Relaxed structures from a DFT study of B on Si's site next to In on Si's site in Si (Fd-3m)

They can include metastable forms and reference structures, such as a clean host or a free molecule. Learned potentials proposed many of the starting structures, and made any amorphous part.

A periodic cell (BInSi254, charge -2), relaxed in HSE06:
256
Lattice="-10.8781 10.8781 10.8781 10.8781 -10.8781 10.8781 10.8781 10.8781 -10.8781" pbc="T T T"
Si 10.878 8.159 -8.16
Si 8.159 10.879 -8.159
Si 9.518 6.799 -6.8
Si 6.799 9.517 -6.799
Si 10.877 5.439 -5.437
Si 8.158 8.158 -5.437
Si 5.445 10.88 -5.434
Si 14.954 4.095 -4.067
Si 6.792 6.792 -4.086
Si 12.235 6.801 -4.074
Si 9.52 9.516 -4.074
Si 6.814 12.235 -4.067
Si 4.085 14.96 -4.078
Si 16.317 2.724 -2.718
Si 8.157 5.438 -2.723
Si 13.6 5.461 -2.698
Si 5.429 8.157 -2.733
Si 10.881 8.162 -2.711
Si 2.719 10.879 -2.72
Si 8.18 10.881 -2.698
Si 5.443 13.597 -2.718
Si 2.715 16.31 -2.712
Si 14.955 1.363 -1.358
Si 6.792 4.073 -1.37
Si 12.234 4.066 -1.377
Si 4.076 6.786 -1.375
Si 9.515 6.796 -1.362
Si 1.358 9.518 -1.36
Si 6.785 9.515 -1.377
Si 4.082 12.236 -1.358
Si 1.364 14.95 -1.352
Si 1.356 4.097 -1.347
Si 16.31 0 0.006
Si 2.719 2.719 -0.006
Si 8.156 2.719 -0.005
Si 13.598 2.725 0.001
Si 5.438 5.437 -0.005
Si 10.886 5.422 -0.021
Si -0.002 5.453 0.009
Si 2.721 8.153 -0.007
Si 8.141 8.167 -0.021
Si 5.444 10.878 0.001
Si 2.719 13.591 0.006
Si 12.217 6.792 1.334
Si 9.511 9.498 1.334
Si 9.526 -1.361 1.366
Si 14.952 -1.361 1.364
Si 20.397 -1.358 1.356
Si 1.356 1.363 1.356
Si 6.796 1.358 1.356
Si 12.234 1.363 1.356
Si 17.674 1.363 1.361
Si 4.077 4.077 1.356
Si 9.517 4.082 1.353
Si 14.949 4.093 1.367
Si 1.358 6.807 1.366
Si 6.801 6.798 1.353
Si 4.082 9.515 1.356
Si 1.359 12.233 1.364
Si 6.812 12.23 1.367
Si 4.082 14.955 1.361
Si 1.361 17.678 1.356
Si 10.883 -2.724 2.722
Si 16.316 -2.723 2.721
Si 2.717 -0.002 2.717
Si 8.159 0.001 2.719
Si 13.595 0.003 2.722
Si -0.006 2.726 2.717
Si 5.432 2.713 2.719
Si 10.878 2.725 2.718
Si 16.316 2.725 2.719
Si 2.72 5.44 2.719
Si 8.151 5.432 2.724
Si 13.594 5.464 2.723
Si 10.841 8.121 2.662
Si -0.005 8.164 2.722
Si 5.445 8.159 2.718
Si 2.722 10.876 2.722
Si 8.183 10.875 2.723
Si -0.003 13.597 2.721
Si 5.444 13.597 2.719
Si -2.722 16.315 2.721
Si 2.719 16.318 2.719
Si 4.072 -4.071 4.08
Si 1.359 -1.36 4.08
Si 6.799 -1.36 4.08
Si 12.237 -1.36 4.08
Si -1.352 1.353 4.08
Si 4.074 1.355 4.08
Si 9.519 1.363 4.077
Si 14.96 1.363 4.082
Si -4.062 4.066 4.082
Si 1.359 4.08 4.08
Si 6.791 4.072 4.075
Si 12.241 4.089 4.076
Si -1.366 6.801 4.082
Si 4.082 6.8 4.077
Si 9.517 6.798 4.059
Si 1.359 9.518 4.08
Si 6.808 9.522 4.076
Si -1.369 12.235 4.075
Si 4.082 12.241 4.082
Si 1.358 14.958 4.079
Si 5.429 -5.425 5.44
Si 2.717 -2.715 5.444
Si 8.158 -2.722 5.44
Si 13.595 -2.724 5.434
Si 0.004 -0.002 5.443
Si 5.438 -0.001 5.442
Si 10.878 0.001 5.439
Si -2.706 2.71 5.44
Si 2.718 2.718 5.442
Si 8.159 2.722 5.439
Si 13.599 2.726 5.438
Si -5.418 5.422 5.431
Si -0.003 5.439 5.44
Si 5.441 5.44 5.439
Si 10.882 5.453 5.435
Si -2.729 8.162 5.435
Si 2.72 8.159 5.439
Si 8.172 8.163 5.435
Si -0.005 10.876 5.434
Si 5.445 10.88 5.438
Si -2.732 13.594 5.434
Si 2.721 13.605 5.444
Si 9.515 -6.797 6.802
Si 6.792 -4.073 6.806
Si 12.235 -4.085 6.797
Si 4.076 -1.355 6.808
Si 9.518 -1.359 6.799
Si 14.951 -1.361 6.79
Si 1.364 1.357 6.808
Si 6.8 1.362 6.799
Si 12.239 1.363 6.797
Si -1.354 4.073 6.806
Si 4.082 4.081 6.799
Si 9.525 4.087 6.792
Si -4.078 6.796 6.802
Si 1.36 6.799 6.799
Si 6.806 6.806 6.792
Si 12.258 6.798 6.8
Si -6.774 9.498 6.806
Si -1.366 9.516 6.796
Si 4.082 9.52 6.797
Si 9.517 9.539 6.8
Si -4.121 12.223 6.757
Si 1.358 12.232 6.79
Si 6.801 12.245 6.8
Si -1.367 14.951 6.792
Si 13.6 -5.461 8.137
Si 10.882 8.163 8.145
Si -2.742 10.881 8.136
Si -5.446 13.591 8.144
Si -0.002 13.588 8.145
Si 10.886 -8.137 8.176
Si 8.157 -5.436 8.16
Si 5.435 -2.715 8.17
Si 10.877 -2.722 8.159
Si 2.721 0.002 8.176
Si 8.156 -0.001 8.16
Si 0.004 2.716 8.17
Si 5.437 2.718 8.16
Si 10.878 2.722 8.158
Si -2.716 5.438 8.16
Si 2.718 5.437 8.16
Si 8.161 5.442 8.156
Si -5.418 8.167 8.176
Si -0.003 8.158 8.159
Si 5.441 8.159 8.158
Si 2.72 10.879 8.158
Si 8.151 10.874 8.166
Si 9.517 -9.512 9.516
Si 6.792 -6.788 9.524
Si 9.511 -4.073 9.524
Si 1.359 -1.36 9.538
Si 6.791 -1.348 9.526
Si 4.086 1.367 9.532
Si 9.518 1.362 9.517
Si -4.069 4.073 9.524
Si 1.371 4.072 9.526
Si 6.801 4.082 9.515
Si -6.793 6.798 9.516
Si -1.354 6.792 9.525
Si 4.081 6.799 9.517
Si 9.525 6.806 9.51
Si -4.062 9.515 9.531
Si 1.359 9.517 9.518
Si 6.791 9.523 9.526
Si -6.807 12.23 9.505
Si -1.373 12.235 9.503
Si 4.064 -4.037 9.56
Si -1.318 1.345 9.56
Si 8.156 -8.154 10.878
Si 5.432 -5.424 10.884
Si 2.729 -2.656 10.947
Si 8.147 -2.715 10.881
Si 0.063 0.01 10.947
Si 5.419 -0.017 10.898
Si 10.875 -0.001 10.879
Si -2.705 2.713 10.884
Si 2.702 2.7 10.898
Si 8.156 2.718 10.879
Si -5.435 5.437 10.878
Si 0.004 5.427 10.881
Si 5.437 5.437 10.879
Si 10.878 5.44 10.875
Si -8.158 8.159 10.872
Si -2.706 8.157 10.887
Si 2.718 8.156 10.879
Si 8.159 8.159 10.875
Si -5.44 10.879 10.872
Si -0.006 10.88 10.871
Si 9.506 -6.783 12.241
Si 9.509 -1.355 12.241
Si 6.785 1.367 12.231
Si 4.086 4.065 12.231
Si 9.518 4.081 12.235
Si -4.064 6.787 12.241
Si 1.364 6.79 12.241
Si 6.8 6.799 12.235
Si -6.796 9.516 12.235
Si 6.757 -4.038 12.252
Si -1.318 4.038 12.252
Si 3.958 -1.167 12.358
Si 1.552 1.239 12.359
B 2.871 0.151 13.446
Si 8.136 -5.417 13.595
Si 5.37 -2.656 13.587
Si 8.141 0.002 13.596
Si 0.063 2.651 13.587
Si 5.419 2.7 13.615
Si -2.698 5.417 13.595
Si 2.721 5.422 13.596
Si -5.433 8.153 13.595
In 1.551 -1.168 14.765
Si 3.958 1.239 14.764
Si 6.791 4.072 14.945
Si 4.104 -4.087 14.978
Si 6.779 -1.36 14.958
Si -1.368 1.385 14.978
Si -4.093 4.097 14.96
Si 1.359 4.059 14.958
Si -1.358 6.793 14.96
Si 4.076 6.79 14.953
Si 5.37 0.01 16.253
Si -2.737 2.741 16.309
Si 2.729 2.651 16.253
Si 0.003 5.43 16.313
Si 5.435 5.427 16.312
Si 2.776 -2.757 16.354
Si -0.038 0.057 16.354
Si 4.064 4.038 17.635
Si 1.339 1.385 17.684
Si 2.716 -0.003 19.012
Si 1.363 -1.356 20.387
Si 0 0.001 21.75

A periodic cell (BInSi254), relaxed in DD-r2SCAN (8.5% exact exchange):
256
Lattice="-10.8755 10.8755 10.8755 10.8755 -10.8755 10.8755 10.8755 10.8755 -10.8755" pbc="T T T"
Si 9.514 9.516 -9.515
Si 8.155 10.876 -8.156
Si 12.231 9.514 -6.796
Si 6.796 14.951 -6.79
Si 8.139 8.155 -5.451
Si 13.592 8.156 -5.436
Si 5.441 10.877 -5.432
Si 10.874 10.875 -5.436
Si 5.436 16.282 -5.401
Si 6.791 6.794 -4.082
Si 12.227 6.797 -4.08
Si 4.077 9.517 -4.077
Si 9.491 9.516 -4.099
Si 6.805 12.232 -4.065
Si 4.077 14.933 -4.054
Si 16.312 2.724 -2.716
Si 8.149 5.434 -2.722
Si 13.587 5.437 -2.719
Si 5.436 8.156 -2.721
Si 10.838 8.158 -2.75
Si 2.717 10.875 -2.718
Si 8.17 10.875 -2.703
Si 5.438 13.581 -2.702
Si 4.075 1.359 -1.36
Si 14.953 1.361 -1.36
Si 6.791 4.074 -1.362
Si 12.227 4.076 -1.359
Si 4.078 6.79 -1.366
Si 9.508 6.792 -1.364
Si 6.796 9.515 -1.358
Si 12.185 9.509 -1.396
Si 6.799 14.95 -1.354
Si 14.932 6.806 -1.35
Si 4.076 12.228 -1.35
Si -0.001 0 0.002
Si 2.717 2.719 0.002
Si 8.139 2.705 -0.001
Si 13.592 2.721 0
Si 5.436 5.436 -0.001
Si 10.838 5.406 0.002
Si 13.452 8.109 -0.047
Si 2.715 8.151 -0.005
Si 8.153 8.153 -0.003
Si 5.437 10.871 0.004
Si 2.716 13.6 -0.004
Si 8.159 13.59 0.002
Si 0.013 16.33 -0.001
Si 5.438 16.311 0.001
Si 4.08 -1.363 1.361
Si 9.514 -1.359 1.36
Si 14.956 -1.358 1.357
Si 1.36 1.358 1.361
Si 6.787 1.352 1.361
Si 12.231 1.36 1.357
Si 17.672 1.361 1.359
Si -1.359 4.077 1.362
Si 4.077 4.079 1.361
Si 9.491 4.057 1.36
Si 14.948 4.079 1.364
Si 1.357 6.796 1.359
Si 6.796 6.798 1.359
Si 12.185 6.76 1.353
Si -1.361 9.52 1.364
Si 4.076 9.513 1.357
Si 9.517 9.511 1.355
Si 1.357 12.238 1.357
Si 6.797 12.234 1.362
Si -1.339 14.978 1.36
Si 4.076 14.955 1.36
Si 1.366 17.682 1.361
Si 10.875 -2.717 2.72
Si 2.72 -0.002 2.722
Si 8.155 0 2.72
Si 13.596 0.003 2.717
Si 0 2.718 2.721
Si 5.441 2.725 2.721
Si 10.874 2.72 2.719
Si 16.313 2.721 2.721
Si -2.72 5.437 2.725
Si 2.717 5.438 2.719
Si 13.594 5.447 2.719
Si 8.17 5.453 2.719
Si -0.003 8.156 2.721
Si 5.437 8.16 2.715
Si 10.909 8.201 2.719
Si 2.715 10.873 2.717
Si 8.156 10.872 2.716
Si -0.002 13.595 2.719
Si 5.435 13.594 2.72
Si 2.718 16.314 2.72
Si -0.007 19.028 2.721
Si 4.078 -4.079 4.08
Si 9.516 -4.08 4.079
Si 14.951 -4.079 4.078
Si 6.797 -1.36 4.08
Si 12.235 -1.358 4.077
Si 17.662 -1.358 4.071
Si -1.36 1.359 4.08
Si 4.08 1.363 4.08
Si 9.516 1.361 4.078
Si 14.955 1.36 4.082
Si 1.359 4.078 4.08
Si 6.805 4.091 4.076
Si 12.236 4.082 4.076
Si -1.358 6.797 4.086
Si 4.076 6.806 4.071
Si 9.542 6.825 4.073
Si 14.96 6.76 4.128
Si -4.042 9.509 4.128
Si 1.357 9.514 4.082
Si 6.797 9.518 4.078
Si -1.365 12.232 4.076
Si 4.076 12.233 4.077
Si 1.357 14.953 4.078
Si -1.374 17.664 4.076
Si 5.437 -5.435 5.444
Si 8.153 -2.719 5.444
Si 13.593 -2.717 5.438
Si 5.437 0.002 5.44
Si 10.876 0.002 5.437
Si -2.717 2.716 5.444
Si 2.718 2.72 5.439
Si 8.158 2.725 5.436
Si 13.594 2.72 5.439
Si 0.002 5.435 5.444
Si 10.879 5.447 5.434
Si 5.438 5.454 5.424
Si 2.716 8.152 5.444
Si 8.159 8.158 5.433
Si -0.002 10.875 5.439
Si 5.435 10.876 5.438
Si -2.729 13.59 5.433
Si 2.716 13.593 5.437
Si -0.007 16.31 5.436
Si -2.689 8.158 5.475
Si 6.789 -4.071 6.809
Si 12.234 -4.08 6.797
Si 4.073 -1.355 6.798
Si 9.516 -1.357 6.796
Si 1.361 1.357 6.802
Si 6.796 1.367 6.795
Si 12.234 1.361 6.797
Si -1.357 4.074 6.805
Si 4.078 4.102 6.777
Si 9.519 4.085 6.794
Si -4.074 6.792 6.805
Si 1.361 6.789 6.811
Si 6.799 6.802 6.794
Si 12.239 6.825 6.771
Si -6.794 9.511 6.796
Si -1.34 9.516 6.821
Si 4.076 9.516 6.798
Si 9.532 9.511 6.78
Si -4.108 12.229 6.771
Si 1.357 12.234 6.797
Si 6.798 12.235 6.797
Si -1.368 14.95 6.794
Si 4.075 14.952 6.796
Si 13.591 -5.449 8.145
Si 5.436 2.756 8.126
Si 13.594 5.453 8.143
Si -2.736 10.875 8.143
Si 8.167 10.878 8.145
Si 8.151 -5.433 8.162
Si 5.423 -2.705 8.175
Si 10.869 -2.719 8.16
Si 2.718 0 8.167
Si 8.156 0.006 8.157
Si 0.004 2.714 8.167
Si 10.877 2.725 8.154
Si -2.716 5.434 8.164
Si 2.719 5.423 8.173
Si 8.159 5.445 8.154
Si -5.436 8.153 8.159
Si 0.013 8.155 8.174
Si 5.438 8.157 8.155
Si 10.879 8.158 8.154
Si -8.154 10.872 8.156
Si 2.718 10.876 8.158
Si -5.44 13.59 8.154
Si -0.007 13.592 8.154
Si 9.516 -9.516 9.515
Si 6.789 -6.786 9.524
Si 12.234 -6.798 9.515
Si 9.504 -4.071 9.524
Si 12.232 -1.36 9.516
Si 6.787 -1.338 9.526
Si -1.334 1.354 9.545
Si 4.084 1.408 9.479
Si 9.518 1.367 9.516
Si 1.364 4.052 9.545
Si 6.801 4.085 9.511
Si 12.236 4.091 9.508
Si -6.797 6.798 9.516
Si -1.357 6.795 9.521
Si 4.078 6.797 9.517
Si 9.519 6.802 9.514
Si -9.516 9.518 9.516
Si -4.08 9.515 9.516
Si 1.366 9.518 9.526
Si 6.804 9.515 9.509
Si -1.374 12.232 9.508
Si 5.484 0.142 10.828
Si 8.153 -8.151 10.876
Si 5.423 -5.42 10.89
Si 10.869 -5.435 10.876
Si 8.137 -2.705 10.89
Si 0.034 0 10.92
Si 10.873 0.002 10.875
Si 2.718 2.684 10.92
Si 8.187 2.756 10.877
Si 0.004 5.435 10.878
Si 5.44 5.44 10.873
Si -8.154 8.16 10.876
Si -2.718 8.156 10.877
Si 2.722 8.157 10.88
Si 8.158 8.157 10.875
Si -5.443 10.871 10.876
Si -0.007 10.877 10.872
Si 5.442 10.878 10.871
Si 6.833 1.408 12.228
Si -1.343 4.061 12.23
Si 4.082 4.077 12.231
Si -4.072 6.79 12.234
Si 1.359 6.797 12.238
Si 6.796 6.797 12.234
Si 6.787 -4.069 12.257
In 3.997 -1.279 12.316
Si 1.489 1.229 12.358
Si 8.146 0 13.595
Si 0.021 2.696 13.593
Si 5.393 2.684 13.594
Si -2.708 5.426 13.597
Si 2.721 5.437 13.591
Si 8.14 5.423 13.594
Si -5.433 8.151 13.597
Si 5.433 8.157 13.591
Si 5.484 -2.767 13.737
B 2.473 0.245 13.84
Si 1.489 -1.237 14.824
Si 3.955 1.229 14.824
Si -1.35 1.352 14.946
Si 1.366 4.067 14.946
Si 6.768 4.051 14.949
Si -4.078 4.077 14.954
Si 2.718 -2.675 16.279
Si 0.021 -0.002 16.291
Si 5.393 0 16.279
Si -2.718 2.718 16.313
Si 2.719 2.696 16.291
Si 0 5.435 16.313
Si 5.435 5.435 16.309
Si 1.366 1.352 17.662
Si -1.359 4.077 17.672
Si 4.083 4.061 17.656
Si 0 2.718 19.03

A periodic cell (BInSi254, charge -1, net moment 1 μB), relaxed in DD-r2SCAN (8.5% exact exchange):
256
Lattice="-10.8755 10.8755 10.8755 10.8755 -10.8755 10.8755 10.8755 10.8755 -10.8755" pbc="T T T"
Si 9.515 9.517 -9.516
Si 8.155 10.877 -8.157
Si 12.231 9.514 -6.795
Si 8.141 8.155 -5.449
Si 5.441 10.877 -5.432
Si 5.434 16.287 -5.407
Si 6.791 6.793 -4.083
Si 12.228 6.796 -4.079
Si 4.077 9.516 -4.078
Si 9.494 9.515 -4.096
Si 6.806 12.232 -4.064
Si 4.079 14.936 -4.057
Si 16.313 2.724 -2.717
Si 8.15 5.435 -2.721
Si 13.593 5.436 -2.72
Si 5.438 8.156 -2.72
Si 10.845 8.16 -2.745
Si 2.717 10.875 -2.718
Si 8.173 10.876 -2.701
Si 5.439 13.583 -2.703
Si 14.953 1.362 -1.359
Si 6.791 4.073 -1.364
Si 12.228 4.078 -1.36
Si 4.077 6.792 -1.364
Si 9.51 6.793 -1.364
Si 14.931 6.806 -1.351
Si 6.799 9.514 -1.358
Si 12.193 9.504 -1.385
Si 4.077 12.228 -1.35
Si 0 0 -0.001
Si 16.316 0.002 -0.003
Si 2.718 2.719 -0.001
Si 8.141 2.707 -0.001
Si 13.592 2.722 0
Si 5.438 5.437 -0.001
Si 10.845 5.412 0.004
Si 13.485 8.116 -0.041
Si 2.717 8.154 -0.003
Si 8.159 8.157 0.001
Si 5.439 10.872 0.005
Si 2.717 13.6 -0.004
Si 0.011 16.329 -0.001
Si 12.193 6.772 1.347
Si 4.08 -1.361 1.36
Si 9.515 -1.36 1.36
Si 14.955 -1.359 1.358
Si 1.361 1.357 1.36
Si 6.788 1.352 1.36
Si 12.231 1.361 1.357
Si 17.672 1.362 1.36
Si -1.358 4.076 1.363
Si 4.077 4.079 1.359
Si 9.494 4.061 1.358
Si 14.949 4.083 1.364
Si 1.356 6.797 1.36
Si 6.799 6.799 1.358
Si -1.365 9.52 1.364
Si 4.077 9.514 1.358
Si 9.525 9.514 1.357
Si 1.357 12.238 1.357
Si 6.801 12.233 1.363
Si -1.342 14.975 1.358
Si 4.078 14.954 1.36
Si 1.366 17.682 1.36
Si 5.44 -2.722 2.721
Si 10.875 -2.72 2.719
Si 2.72 -0.002 2.721
Si 8.155 0 2.72
Si 13.596 0.002 2.717
Si 0.002 2.716 2.72
Si 5.441 2.725 2.721
Si 10.875 2.722 2.719
Si 16.313 2.722 2.72
Si -2.718 5.436 2.72
Si 2.717 5.439 2.719
Si 8.173 5.456 2.72
Si 13.595 5.453 2.718
Si -0.004 8.157 2.72
Si 5.439 8.161 2.716
Si 10.924 8.206 2.723
Si 2.716 10.874 2.717
Si 8.165 10.875 2.718
Si -0.003 13.595 2.719
Si 5.438 13.594 2.719
Si 2.718 16.314 2.72
Si -0.007 19.028 2.721
Si 4.078 -4.078 4.081
Si 9.515 -4.08 4.081
Si 6.796 -1.359 4.081
Si 12.237 -1.359 4.076
Si 17.663 -1.359 4.071
Si -1.359 1.359 4.081
Si 4.08 1.362 4.08
Si 9.517 1.361 4.078
Si 14.956 1.361 4.082
Si -4.078 4.078 4.085
Si 1.36 4.077 4.081
Si 6.806 4.092 4.076
Si 12.239 4.086 4.074
Si -1.36 6.796 4.085
Si 4.077 6.806 4.071
Si 9.547 6.831 4.07
Si 14.966 6.772 4.119
Si -4.053 9.504 4.12
Si 1.357 9.514 4.082
Si 6.801 9.52 4.077
Si -1.368 12.23 4.074
Si 4.078 12.233 4.076
Si 1.357 14.952 4.078
Si -1.374 17.663 4.076
Si 5.438 -5.436 5.443
Si 2.717 -2.719 5.442
Si 8.154 -2.72 5.443
Si 13.593 -2.72 5.438
Si -0.001 0 5.441
Si 5.437 0.001 5.442
Si 10.877 0 5.436
Si -2.717 2.717 5.443
Si 2.718 2.719 5.441
Si 8.159 2.724 5.436
Si 13.594 2.722 5.438
Si 0.001 5.435 5.443
Si 10.88 5.449 5.433
Si 5.439 5.453 5.426
Si 2.717 8.152 5.444
Si 8.163 8.16 5.434
Si -0.003 10.876 5.438
Si 5.438 10.876 5.438
Si -2.731 13.589 5.433
Si 2.718 13.592 5.436
Si -0.006 16.311 5.436
Si -2.693 8.16 5.468
Si 9.514 -6.796 6.799
Si 6.789 -4.07 6.809
Si 12.232 -4.08 6.798
Si 4.074 -1.355 6.803
Si 9.518 -1.356 6.795
Si 1.363 1.355 6.806
Si 6.798 1.366 6.797
Si 12.235 1.361 6.796
Si -1.355 4.074 6.806
Si 4.079 4.099 6.78
Si 9.52 4.087 6.793
Si -4.075 6.793 6.803
Si 1.361 6.787 6.811
Si 6.801 6.803 6.792
Si 12.243 6.831 6.766
Si -1.342 9.515 6.819
Si 4.078 9.517 6.798
Si 9.53 9.52 6.783
Si -4.112 12.226 6.766
Si 1.357 12.234 6.796
Si 6.798 12.237 6.798
Si -1.368 14.949 6.793
Si 4.074 14.951 6.795
Si 13.593 -5.446 8.149
Si 5.434 2.749 8.131
Si 13.593 5.456 8.14
Si 10.879 8.16 8.15
Si -2.737 10.876 8.14
Si 8.164 10.876 8.149
Si -5.442 13.591 8.15
Si 8.152 -5.434 8.161
Si 5.427 -2.709 8.174
Si 10.87 -2.72 8.159
Si 2.72 -0.001 8.172
Si 8.158 0.001 8.155
Si 0.004 2.714 8.168
Si 10.877 2.724 8.154
Si -2.717 5.435 8.163
Si 2.717 5.421 8.175
Si 8.159 5.443 8.154
Si -5.439 8.157 8.154
Si 0.011 8.155 8.172
Si 5.438 8.156 8.156
Si 2.718 10.877 8.158
Si -0.006 13.593 8.154
Si 9.515 -9.514 9.515
Si 6.789 -6.786 9.524
Si 12.232 -6.797 9.515
Si 9.504 -4.07 9.524
Si 12.231 -1.359 9.517
Si 6.788 -1.337 9.525
Si -1.328 1.351 9.55
Si 4.09 1.4 9.491
Si 9.516 1.366 9.515
Si 1.368 4.046 9.55
Si -4.074 4.073 9.522
Si 6.801 4.084 9.512
Si 12.237 4.092 9.507
Si -6.796 6.799 9.514
Si -1.355 6.793 9.522
Si 4.079 6.795 9.518
Si 9.52 6.803 9.512
Si -4.08 9.514 9.514
Si 1.366 9.517 9.525
Si 6.801 9.517 9.512
Si -6.801 12.233 9.512
Si -1.374 12.232 9.507
Si 5.478 0.109 10.835
Si 8.154 -8.152 10.875
Si 5.427 -5.42 10.886
Si 10.87 -5.436 10.875
Si 8.139 -2.709 10.886
Si 0.048 0.004 10.925
Si 10.871 0.001 10.876
Si -2.712 2.715 10.879
Si 2.714 2.67 10.925
Si 8.182 2.749 10.879
Si -5.437 5.437 10.875
Si 0.003 5.431 10.879
Si 5.437 5.435 10.876
Si -8.154 8.161 10.874
Si -2.719 8.156 10.875
Si 2.721 8.154 10.881
Si 8.157 8.156 10.875
Si -5.443 10.872 10.874
Si -0.007 10.877 10.872
Si 6.822 1.4 12.223
Si -1.346 4.064 12.239
Si 4.08 4.068 12.233
Si -4.074 6.793 12.236
Si 1.361 6.793 12.239
Si 6.795 6.795 12.233
Si 6.788 -4.07 12.258
In 3.941 -1.223 12.372
Si 1.482 1.236 12.382
Si 8.141 -0.001 13.593
Si 0.024 2.694 13.584
Si 5.388 2.67 13.599
Si -2.711 5.43 13.595
Si 2.719 5.428 13.594
Si 8.138 5.421 13.596
Si 5.432 8.154 13.591
Si 5.478 -2.76 13.704
B 2.524 0.194 13.789
Si 1.482 -1.213 14.831
Si 3.931 1.236 14.831
Si 6.763 4.046 14.945
Si -1.347 1.358 14.953
Si -4.078 4.079 14.957
Si 1.36 4.065 14.953
Si 4.074 6.793 14.952
Si 2.714 -2.67 16.265
Si 0.024 -0.011 16.289
Si 5.388 0.004 16.265
Si -2.715 2.717 16.312
Si 2.729 2.694 16.289
Si 0.001 5.434 16.312
Si 5.434 5.431 16.31
Si 4.08 -1.362 17.663
Si 1.36 1.358 17.66
Si 4.074 4.064 17.659
Si 2.719 -0.001 19.023
Si 0.001 2.717 19.028
Si 1.361 -1.356 20.387
